Relaxed structures from a DFT study of MeOH adsorbed on fluorinated α-Al2O3(0001), with 15.3 bridging F per nm²

They can include metastable forms and reference structures, such as a clean host or a free molecule. Learned potentials proposed many of the starting structures, and made any amorphous part.

A slab (Al42CF42H4O43), relaxed in r2SCAN+rVV10 with the first 28 atoms held:
132
Lattice="12.5758 0 0 -6.2879 10.891 0 0 0 23" pbc="T T F"
F 10.91 0.639 5
F 1.387 1.123 5.001
F 3.873 1.349 5.001
F 6.419 2.195 5.001
F 9.472 2.679 5
F -0.618 2.905 5
F 1.928 3.751 5
F 4.981 4.235 5
F 7.466 4.461 5
F -2.563 5.307 5
F 0.489 5.791 5
F 2.975 6.017 5
F 5.521 6.863 5
F -4.002 7.347 5
F -1.516 7.573 5
F 1.03 8.419 5.001
F 4.082 8.903 5
F 6.568 9.129 5
F -3.462 9.975 5
F -0.409 10.459 5
F 2.077 10.684 5
Al 5.391 1.038 5.824
Al 0.899 2.593 5.824
Al 8.984 4.149 5.824
Al 4.492 5.705 5.824
Al 0.001 7.261 5.824
Al -4.49 8.817 5.824
Al 3.594 10.373 5.824
Al 2.696 0.519 6.153
Al 10.78 2.074 6.152
Al 6.289 3.631 6.153
Al 1.798 5.186 6.152
Al -2.694 6.743 6.152
Al 5.391 8.298 6.152
Al 0.899 9.854 6.153
O 4.28 0.076 7.066
O 6.778 0.556 7.066
O 9.605 0.924 7.066
O -0.212 1.632 7.066
O 2.287 2.112 7.066
O 5.114 2.48 7.066
O 7.873 3.188 7.066
O 10.371 3.668 7.065
O 0.622 4.036 7.066
O 3.381 4.744 7.066
O 5.88 5.224 7.066
O 8.707 5.592 7.065
O -1.11 6.3 7.065
O 1.389 6.78 7.066
O 4.215 7.147 7.066
O 6.975 7.856 7.066
O -3.103 8.335 7.066
O -0.276 8.703 7.066
O 2.483 9.412 7.066
O 4.982 9.891 7.066
O -4.767 10.259 7.066
Al 0.001 0 7.882
Al 8.086 1.556 7.881
Al 3.594 3.112 7.882
Al -0.897 4.668 7.878
Al 7.187 6.224 7.881
Al 2.696 7.78 7.882
Al -1.796 9.336 7.882
Al 5.391 1.037 8.427
Al 0.9 2.593 8.426
Al 8.983 4.149 8.424
Al 4.492 5.706 8.426
Al 0.002 7.261 8.425
Al -4.491 8.817 8.426
Al 3.594 10.371 8.426
O 8.362 0.112 9.242
O 11.188 0.482 9.241
O 1.112 0.961 9.242
O 3.87 1.668 9.242
O 6.698 2.039 9.243
O 9.197 2.517 9.241
O -0.622 3.225 9.243
O 2.206 3.594 9.242
O 4.705 4.073 9.241
O 7.464 4.781 9.241
O -2.285 5.15 9.24
O 0.215 5.629 9.241
O 2.972 6.336 9.242
O 5.799 6.706 9.242
O 8.299 7.184 9.243
O -1.519 7.892 9.241
O 1.308 8.262 9.242
O 3.808 8.74 9.242
O 6.565 9.448 9.242
O -3.184 9.817 9.243
O -0.684 10.296 9.242
Al 2.696 0.519 10.165
Al 10.779 2.072 10.159
Al 6.287 3.632 10.161
Al 1.799 5.186 10.164
Al -2.692 6.743 10.157
Al 5.391 8.299 10.165
Al 0.899 9.853 10.165
Al 0.001 0.001 10.478
Al 8.085 1.552 10.477
Al 3.595 3.111 10.479
Al -0.894 4.67 10.472
Al 7.185 6.225 10.477
Al 2.696 7.779 10.478
Al -1.796 9.335 10.478
F 7.055 0.401 11.31
F 9.601 1.246 11.31
F -0.486 1.473 11.308
F 2.566 1.957 11.311
F 5.113 2.797 11.308
F 7.609 3.03 11.307
F -1.934 3.52 11.309
F 0.616 4.354 11.311
F 3.109 4.58 11.31
F 6.16 5.067 11.309
F 8.704 5.902 11.308
F -1.384 6.136 11.308
F 1.666 6.624 11.31
F 4.211 7.465 11.31
F 6.703 7.693 11.31
F -2.825 8.176 11.31
F -0.282 9.02 11.31
F 2.21 9.248 11.31
F 5.259 9.737 11.31
F -4.773 10.578 11.311
F -2.282 10.803 11.311
H 8.893 4.043 12.89
O 8.895 4.083 13.849
H -2.579 5.863 13.858
H -1.61 4.369 13.951
C -2.553 4.841 14.253
H -2.576 4.891 15.34

A slab (Al42CF42H4O43), relaxed in r2SCAN+rVV10 with the first 28 atoms held:
132
Lattice="12.5758 0 0 -6.2879 10.891 0 0 0 23" pbc="T T F"
F 10.91 0.639 5
F 1.387 1.123 5.001
F 3.873 1.349 5.001
F 6.419 2.195 5.001
F 9.472 2.679 5
F -0.618 2.905 5
F 1.928 3.751 5
F 4.981 4.235 5
F 7.466 4.461 5
F -2.563 5.307 5
F 0.489 5.791 5
F 2.975 6.017 5
F 5.521 6.863 5
F -4.002 7.347 5
F -1.516 7.573 5
F 1.03 8.419 5.001
F 4.082 8.903 5
F 6.568 9.129 5
F -3.462 9.975 5
F -0.409 10.459 5
F 2.077 10.684 5
Al 5.391 1.038 5.824
Al 0.899 2.593 5.824
Al 8.984 4.149 5.824
Al 4.492 5.705 5.824
Al 0.001 7.261 5.824
Al -4.49 8.817 5.824
Al 3.594 10.373 5.824
Al 2.696 0.519 6.153
Al 10.78 2.075 6.152
Al 6.289 3.631 6.152
Al 1.797 5.186 6.152
Al -2.694 6.742 6.152
Al 5.391 8.299 6.152
Al 0.899 9.854 6.152
O 4.28 0.076 7.066
O 6.779 0.556 7.066
O 9.605 0.924 7.066
O -0.212 1.632 7.066
O 2.287 2.112 7.066
O 5.113 2.48 7.066
O 7.873 3.188 7.066
O 10.371 3.668 7.066
O 0.622 4.036 7.066
O 3.381 4.744 7.065
O 5.88 5.224 7.066
O 8.706 5.592 7.066
O -1.11 6.3 7.065
O 1.389 6.78 7.065
O 4.215 7.148 7.065
O 6.975 7.856 7.065
O -3.103 8.336 7.066
O -0.276 8.704 7.066
O 2.483 9.412 7.066
O 4.982 9.891 7.066
O -4.768 10.259 7.066
Al 0.001 0 7.882
Al 8.085 1.556 7.882
Al 3.594 3.112 7.881
Al -0.898 4.668 7.881
Al 7.187 6.224 7.88
Al 2.695 7.78 7.878
Al -1.796 9.336 7.882
Al 5.39 1.037 8.426
Al 0.899 2.593 8.426
Al 8.984 4.149 8.426
Al 4.493 5.705 8.424
Al 0 7.262 8.425
Al -4.49 8.817 8.425
Al 3.594 10.373 8.426
O 8.362 0.113 9.242
O 11.189 0.482 9.242
O 1.112 0.961 9.242
O 3.87 1.669 9.242
O 6.697 2.038 9.241
O 9.197 2.517 9.242
O -0.62 3.225 9.242
O 2.206 3.595 9.243
O 4.705 4.074 9.241
O 7.463 4.781 9.243
O -2.285 5.15 9.242
O 0.214 5.629 9.24
O 2.972 6.336 9.239
O 5.799 6.706 9.24
O 8.299 7.185 9.241
O -1.519 7.892 9.241
O 1.307 8.263 9.241
O 3.808 8.74 9.242
O 6.566 9.448 9.241
O -3.184 9.818 9.241
O -0.684 10.296 9.242
Al 2.695 0.518 10.164
Al 10.78 2.075 10.164
Al 6.289 3.629 10.16
Al 1.796 5.188 10.157
Al -2.693 6.742 10.164
Al 5.393 8.299 10.159
Al 0.899 9.856 10.164
Al 0 0 10.478
Al 8.085 1.558 10.478
Al 3.594 3.11 10.477
Al -0.897 4.668 10.477
Al 7.191 6.226 10.476
Al 2.693 7.781 10.472
Al -1.796 9.336 10.478
F 7.056 0.402 11.31
F 9.6 1.243 11.311
F -0.485 1.468 11.311
F 2.563 1.958 11.31
F 5.109 2.801 11.309
F 7.598 3.029 11.307
F -1.925 3.513 11.311
F 0.621 4.356 11.309
F 3.114 4.587 11.308
F 6.149 5.075 11.307
F 8.703 5.909 11.309
F -1.381 6.137 11.31
F 1.667 6.625 11.307
F 4.209 7.456 11.308
F 6.698 7.691 11.309
F -2.825 8.18 11.31
F -0.28 9.021 11.31
F 2.211 9.247 11.311
F 5.257 9.733 11.308
F -4.773 10.577 11.31
F -2.282 10.805 11.31
H 4.642 5.67 12.89
O 4.608 5.667 13.849
H 2.515 5.698 13.862
H 3.298 7.299 13.924
C 3.379 6.253 14.245
H 3.351 6.228 15.333

A slab (Al42CF42H4O43), relaxed in r2SCAN+rVV10 with the first 28 atoms held:
132
Lattice="12.5758 0 0 -6.2879 10.891 0 0 0 23" pbc="T T F"
F 10.91 0.639 5
F 1.387 1.123 5.001
F 3.873 1.349 5.001
F 6.419 2.195 5.001
F 9.472 2.679 5
F -0.618 2.905 5
F 1.928 3.751 5
F 4.981 4.235 5
F 7.466 4.461 5
F -2.563 5.307 5
F 0.489 5.791 5
F 2.975 6.017 5
F 5.521 6.863 5
F -4.002 7.347 5
F -1.516 7.573 5
F 1.03 8.419 5.001
F 4.082 8.903 5
F 6.568 9.129 5
F -3.462 9.975 5
F -0.409 10.459 5
F 2.077 10.684 5
Al 5.391 1.038 5.824
Al 0.899 2.593 5.824
Al 8.984 4.149 5.824
Al 4.492 5.705 5.824
Al 0.001 7.261 5.824
Al -4.49 8.817 5.824
Al 3.594 10.373 5.824
Al 2.696 0.518 6.153
Al 10.78 2.075 6.152
Al 6.289 3.631 6.152
Al 1.797 5.186 6.152
Al -2.694 6.742 6.152
Al 5.391 8.299 6.152
Al 0.899 9.854 6.153
O 4.28 0.076 7.066
O 6.778 0.556 7.066
O 9.605 0.924 7.066
O -0.211 1.632 7.066
O 2.287 2.112 7.066
O 5.113 2.48 7.065
O 7.873 3.188 7.066
O 10.371 3.668 7.066
O 0.622 4.036 7.066
O 3.381 4.744 7.065
O 5.88 5.224 7.066
O 8.706 5.591 7.066
O -1.11 6.3 7.065
O 1.389 6.78 7.065
O 4.215 7.147 7.065
O 6.975 7.856 7.065
O -3.103 8.336 7.066
O -0.276 8.703 7.066
O 2.483 9.412 7.066
O 4.982 9.891 7.066
O -4.768 10.259 7.066
Al 0.001 0 7.882
Al 8.085 1.556 7.881
Al 3.594 3.112 7.879
Al -0.898 4.668 7.881
Al 7.187 6.224 7.881
Al 2.695 7.779 7.881
Al -1.796 9.335 7.882
Al 5.39 1.036 8.425
Al 0.899 2.593 8.426
Al 8.984 4.149 8.426
Al 4.492 5.706 8.424
Al 0 7.261 8.425
Al -4.49 8.817 8.425
Al 3.594 10.373 8.426
O 8.361 0.113 9.242
O 11.188 0.483 9.242
O 1.112 0.961 9.242
O 3.869 1.668 9.241
O 6.697 2.038 9.24
O 9.197 2.518 9.242
O -0.621 3.225 9.242
O 2.206 3.595 9.242
O 4.706 4.073 9.24
O 7.463 4.78 9.243
O -2.285 5.15 9.242
O 0.214 5.629 9.241
O 2.972 6.336 9.24
O 5.799 6.706 9.241
O 8.299 7.184 9.241
O -1.52 7.892 9.241
O 1.307 8.262 9.241
O 3.807 8.739 9.243
O 6.566 9.448 9.241
O -3.184 9.818 9.242
O -0.684 10.296 9.242
Al 2.695 0.518 10.164
Al 10.78 2.075 10.164
Al 6.289 3.629 10.157
Al 1.796 5.188 10.159
Al -2.693 6.742 10.164
Al 5.392 8.299 10.16
Al 0.898 9.855 10.164
Al -0.001 -0.001 10.478
Al 8.085 1.557 10.477
Al 3.594 3.109 10.472
Al -0.896 4.668 10.478
Al 7.189 6.225 10.477
Al 2.692 7.782 10.476
Al -1.796 9.335 10.478
F 7.055 0.403 11.31
F 9.599 1.244 11.311
F -0.485 1.469 11.311
F 2.565 1.959 11.311
F 5.109 2.799 11.307
F 7.596 3.027 11.309
F -1.926 3.513 11.311
F 0.622 4.353 11.308
F 3.118 4.584 11.308
F 6.149 5.071 11.308
F 8.702 5.908 11.31
F -1.382 6.136 11.31
F 1.669 6.622 11.309
F 4.21 7.455 11.307
F 6.699 7.691 11.309
F -2.825 8.18 11.31
F -0.281 9.022 11.31
F 2.21 9.25 11.309
F 5.257 9.733 11.307
F -4.773 10.578 11.31
F -2.282 10.805 11.31
H 4.455 5.861 12.893
H 3.715 3.883 13.917
H 5.493 3.995 13.856
O 4.484 5.829 13.852
C 4.583 4.469 14.241
H 4.619 4.452 15.329

A slab (Al42CF42H4O43), relaxed in r2SCAN+rVV10 with the first 28 atoms held:
132
Lattice="12.5758 0 0 -6.2879 10.891 0 0 0 23" pbc="T T F"
F 10.91 0.639 5
F 1.387 1.123 5.001
F 3.873 1.349 5.001
F 6.419 2.195 5.001
F 9.472 2.679 5
F -0.618 2.905 5
F 1.928 3.751 5
F 4.981 4.235 5
F 7.466 4.461 5
F -2.563 5.307 5
F 0.489 5.791 5
F 2.975 6.017 5
F 5.521 6.863 5
F -4.002 7.347 5
F -1.516 7.573 5
F 1.03 8.419 5.001
F 4.082 8.903 5
F 6.568 9.129 5
F -3.462 9.975 5
F -0.409 10.459 5
F 2.077 10.684 5
Al 5.391 1.038 5.824
Al 0.899 2.593 5.824
Al 8.984 4.149 5.824
Al 4.492 5.705 5.824
Al 0.001 7.261 5.824
Al -4.49 8.817 5.824
Al 3.594 10.373 5.824
Al 2.696 0.519 6.152
Al 10.78 2.075 6.152
Al 6.289 3.631 6.152
Al 1.797 5.188 6.153
Al -2.693 6.742 6.152
Al 5.389 8.298 6.152
Al 0.9 9.853 6.153
O 4.28 0.077 7.066
O 6.778 0.557 7.065
O 9.606 0.925 7.065
O -0.212 1.631 7.066
O 2.286 2.111 7.066
O 5.113 2.48 7.066
O 7.873 3.188 7.066
O 10.371 3.668 7.065
O 0.622 4.035 7.065
O 3.381 4.744 7.066
O 5.88 5.223 7.064
O 8.706 5.591 7.065
O -1.111 6.3 7.065
O 1.389 6.78 7.069
O 4.215 7.147 7.068
O 6.976 7.856 7.065
O -3.102 8.336 7.066
O -0.276 8.704 7.066
O 2.484 9.411 7.069
O 4.982 9.891 7.066
O -4.767 10.259 7.066
Al 0.001 -0.001 7.879
Al 8.086 1.556 7.879
Al 3.593 3.112 7.879
Al -0.897 4.669 7.879
Al 7.186 6.223 7.878
Al 2.696 7.779 7.897
Al -1.794 9.336 7.881
Al 5.39 1.039 8.425
Al 0.898 2.592 8.424
Al 8.984 4.149 8.425
Al 4.49 5.707 8.425
Al 0.003 7.261 8.427
Al -4.488 8.816 8.424
Al 3.592 10.37 8.426
O 8.359 0.119 9.236
O 11.188 0.481 9.243
O 1.112 0.961 9.243
O 3.87 1.669 9.242
O 6.695 2.042 9.241
O 9.197 2.518 9.242
O -0.623 3.221 9.241
O 2.206 3.593 9.24
O 4.705 4.074 9.242
O 7.464 4.78 9.242
O -2.286 5.149 9.242
O 0.211 5.624 9.236
O 2.973 6.337 9.246
O 5.804 6.705 9.235
O 8.302 7.185 9.241
O -1.518 7.892 9.242
O 1.308 8.261 9.248
O 3.807 8.741 9.245
O 6.566 9.448 9.24
O -3.183 9.817 9.243
O -0.685 10.298 9.24
Al 5.392 8.296 10.15
Al 2.696 0.518 10.162
Al 10.779 2.073 10.161
Al 6.288 3.633 10.161
Al 1.795 5.186 10.153
Al -2.691 6.742 10.162
Al 0.9 9.857 10.159
Al 8.083 1.559 10.473
Al 3.593 3.112 10.473
Al -0.898 4.665 10.473
Al 7.191 6.225 10.472
Al 2.692 7.78 10.515
Al -1.792 9.335 10.477
Al -6.288 10.89 10.474
F 7.05 0.408 11.306
F 9.596 1.243 11.311
F -0.488 1.464 11.313
F 2.565 1.957 11.311
F 5.107 2.804 11.313
F 7.598 3.027 11.31
F -1.926 3.511 11.311
F 0.617 4.346 11.306
F 3.105 4.579 11.311
F 6.158 5.074 11.311
F 8.702 5.911 11.311
F -1.382 6.133 11.31
F 1.642 6.611 11.294
F 4.233 7.448 11.292
F 6.706 7.694 11.306
F -2.821 8.18 11.312
F -0.277 9.025 11.309
F 2.221 9.281 11.292
F 5.262 9.731 11.313
F -4.774 10.578 11.312
F -2.283 10.803 11.312
H 4.037 6.161 13.623
O 2.693 7.767 13.634
H 2.321 5.79 13.86
H 3.369 8.411 13.861
C 3.113 6.493 14.11
H 3.255 6.491 15.194
